Relaxed point defects in AgMg2AlS4 (I-42m)

Each is one defect in a periodic cell, named by the atoms that it adds and removes. Nearby atoms may have rearranged, and its site needn't be the most stable one. Unless it was free, the lattice is the bulk crystal's, which may come from another functional.

Al in place of one Mg atom (Ag12Al13Mg23S48, charge +1), relaxed in r2SCAN:
96
Lattice="-8.5773 -8.5773 -5.3743 -8.5773 8.5773 5.3743 -5.7182 5.7182 -10.7487" pbc="T T T"
S -15.764 -1.205 -14.721
Al -14.299 -0.009 -13.433
S -13.096 -1.472 -12.151
S -15.495 1.461 -12.154
S -9.864 1.563 -12.085
Ag -11.421 0.003 -10.771
Al -14.235 2.823 -10.752
Al -8.578 2.858 -10.744
Ag -17.149 5.709 -10.748
S -13.001 -4.101 -9.475
S -9.883 -1.557 -9.454
S -15.592 4.087 -9.479
S -12.972 1.537 -9.421
S -7.291 1.549 -9.435
S -9.862 4.173 -9.431
S -18.729 7.273 -9.415
S -13.01 7.27 -9.439
Mg -11.437 -2.837 -8.07
Mg -8.585 -0.01 -8.06
Mg -17.166 2.847 -8.059
Mg -5.73 2.832 -8.061
Mg -20.022 5.71 -8.078
Mg -14.302 5.683 -8.094
Mg -17.135 8.569 -8.063
Mg -11.467 8.569 -8.06
Mg -14.295 0.001 -8.029
Mg -11.412 2.861 -8.047
Mg -8.579 5.721 -8.042
S -10.117 -4.4 -6.704
S -12.727 -1.3 -6.678
S -7.026 -1.31 -6.679
S -15.867 1.298 -6.687
S -10.135 1.285 -6.68
S -18.468 4.429 -6.705
S -12.735 4.414 -6.705
S -7.016 4.429 -6.701
S -15.853 6.985 -6.716
S -10.151 7.01 -6.706
S -12.74 10.142 -6.687
Al -11.407 -5.657 -5.371
Ag -8.579 -2.844 -5.357
Al -11.437 0.002 -5.357
Al -5.726 -0.007 -5.367
Ag -14.293 2.856 -5.368
Ag -8.581 2.859 -5.353
Ag -2.871 2.856 -5.38
Al -17.157 5.715 -5.386
Al -11.449 5.709 -5.375
Al -5.782 5.747 -5.372
Ag -14.3 8.557 -5.38
Ag -8.596 8.569 -5.394
Al -11.432 11.424 -5.376
Ag -14.291 14.267 -5.354
S -15.867 4.426 -4.056
S -10.132 10.125 -4.068
S -7.117 -4.526 -3.965
S -10.132 -1.291 -4.028
S -4.442 -1.314 -4.043
S -12.733 1.295 -4.036
S -6.989 1.311 -4.04
S -10.16 4.42 -4.044
S -12.736 7.004 -4.05
S -7.038 7.039 -4.044
S -12.733 12.712 -4.039
Mg -11.433 -2.864 -2.703
Mg -5.723 -2.867 -2.669
Mg -14.29 -0.027 -2.697
Mg -8.574 0.032 -2.68
Mg -2.865 -0.009 -2.688
Mg -17.155 2.849 -2.711
Mg -11.465 2.872 -2.657
Mg -5.684 2.88 -2.684
Mg -14.304 5.716 -2.685
Mg -8.595 5.709 -2.673
Mg -11.438 8.568 -2.688
S -12.984 -1.584 -1.318
S -7.284 -1.571 -1.329
S -15.614 1.53 -1.321
S -9.888 1.571 -1.311
S -4.103 1.582 -1.283
S -13.063 4.147 -1.262
S -7.273 4.15 -1.324
S -9.882 7.279 -1.312
S -13.009 9.859 -1.318
Ag -5.713 0.013 -0.002
Al -14.329 2.793 0.008
Al -8.578 2.862 -0.003
Ag -11.439 5.709 0.006
Ag -5.728 5.717 0.003
Al -8.586 8.575 0.004
S -4.15 4.145 1.338
S -9.87 4.155 1.321
S -7.294 7.276 1.324
S -9.89 9.868 1.319
Mg -8.585 5.719 2.694
S -10.142 7.026 4.073

One Ag vacancy (Ag11Al12Mg24S48, charge -1), relaxed in r2SCAN:
95
Lattice="-8.5773 -8.5773 -5.3743 -8.5773 8.5773 5.3743 -5.7182 5.7182 -10.7487" pbc="T T T"
Mg -14.313 -0.04 -13.507
S -12.997 -1.567 -12.088
S -15.57 1.548 -12.092
S -9.884 1.553 -12.069
Ag -11.446 -0.015 -10.762
Al -14.296 2.845 -10.76
Al -8.566 2.866 -10.773
Ag -17.159 5.716 -10.747
Ag -11.422 5.716 -10.747
S -7.258 7.259 -9.502
S -9.877 -1.571 -9.425
S -13.005 1.558 -9.424
S -7.294 1.554 -9.425
S -15.584 4.14 -9.428
S -9.877 4.139 -9.423
S -18.712 7.293 -9.431
S -13.001 7.28 -9.424
Mg -11.443 -2.868 -8.061
Mg -14.305 -0.002 -8.06
Mg -8.577 -0.002 -8.063
Mg -17.164 2.853 -8.057
Mg -11.433 2.855 -8.065
Mg -5.69 2.892 -8.129
Mg -20.048 5.692 -8.131
Mg -14.297 5.713 -8.06
Mg -8.534 5.738 -8.129
Mg -17.16 8.581 -8.063
Mg -11.429 8.579 -8.055
S -10.154 -4.418 -6.699
S -12.731 -1.289 -6.698
S -7.006 -1.292 -6.694
S -15.864 1.292 -6.685
S -10.15 1.285 -6.689
S -18.461 4.433 -6.712
S -12.734 4.415 -6.69
S -7.013 4.415 -6.711
S -15.865 7.004 -6.695
S -10.129 6.991 -6.717
S -12.72 10.131 -6.692
Ag -8.576 -2.869 -5.378
Ag -14.301 -2.845 -5.363
Al -11.446 -0.001 -5.359
Al -5.705 0.005 -5.375
Ag -14.3 2.859 -5.353
Ag -8.569 2.861 -5.388
Al -17.166 5.707 -5.376
Al -11.426 5.717 -5.384
Al -5.717 5.716 -5.404
Ag -14.297 8.578 -5.375
Ag -8.569 8.566 -5.394
Al -11.443 11.441 -5.348
S -6.998 -4.417 -4.056
S -7.011 1.296 -4.055
S -10.14 4.42 -4.053
S -4.429 4.426 -4.066
S -12.722 7.004 -4.055
S -7.007 7.004 -4.059
S -10.122 10.119 -4.056
S -12.75 12.749 -4.128
S -10.14 -1.295 -4.048
S -4.412 -1.272 -4.036
S -12.74 1.284 -4.032
S -15.881 4.417 -4.04
Mg -11.439 -2.869 -2.681
Mg -5.708 -2.862 -2.696
Mg -8.574 0.002 -2.684
Mg -11.441 2.86 -2.681
Mg -5.711 2.862 -2.687
Mg -14.297 5.71 -2.691
Mg -8.577 5.722 -2.686
Mg -11.434 8.581 -2.683
Mg -14.332 0.021 -2.618
Mg -2.82 -0.022 -2.621
Mg -17.133 2.82 -2.624
S -12.992 -1.577 -1.319
S -7.281 -1.567 -1.321
S -15.61 1.545 -1.252
S -9.863 1.571 -1.315
S -4.159 1.577 -1.322
S -12.981 4.176 -1.319
S -7.283 4.156 -1.322
S -9.865 7.287 -1.314
S -13.012 9.88 -1.338
Al -2.848 2.849 0.026
Al -14.303 2.851 -0.029
Al -8.576 2.871 0.014
Ag -11.427 5.727 0.026
Al -8.578 8.578 0.028
Ag -11.432 11.428 -0.006
S -9.854 4.164 1.346
S -4.166 4.164 1.321
S -7.281 7.282 1.337
S -9.879 9.878 1.331
Mg -8.597 5.756 2.759
S -10.12 7.035 4.127
